Relaxed crystal structures

Gd2CBr2 (P-3m1), relaxed in r2SCAN+rVV10:
{"group": "P-3m1", "cell": {"a": 3.794, "c": 9.787}, "sites": [["Gd", "2d", "1/3", "2/3", 0.1387], ["C", "1a", 0, 0, 0], ["Br", "2d", "1/3", "2/3", 0.6635]]}

Gd2CF2 (P-3m1), relaxed in r2SCAN+rVV10:
{"group": "P-3m1", "cell": {"a": 3.711, "c": 6.4}, "sites": [["Gd", "2d", "1/3", "2/3", 0.2154], ["C", "1a", 0, 0, 0], ["F", "2d", "1/3", "2/3", 0.6117]]}

Fe(OH)2 (P-3m1), relaxed in r2SCAN+rVV10:
{"group": "P-3m1", "cell": {"a": 3.236, "c": 4.459}, "sites": [["Fe", "1a", 0, 0, 0], ["O", "2d", "1/3", "2/3", 0.2288], ["H", "2d", "1/3", "2/3", 0.4452]]}

Gd2CBr2 (P-3m1), relaxed in HSE06+D3:
{"group": "P-3m1", "cell": {"a": 3.761, "c": 9.597}, "sites": [["Gd", "2d", "1/3", "2/3", 0.1407], ["C", "1a", 0, 0, 0], ["Br", "2d", "1/3", "2/3", 0.6582]]}
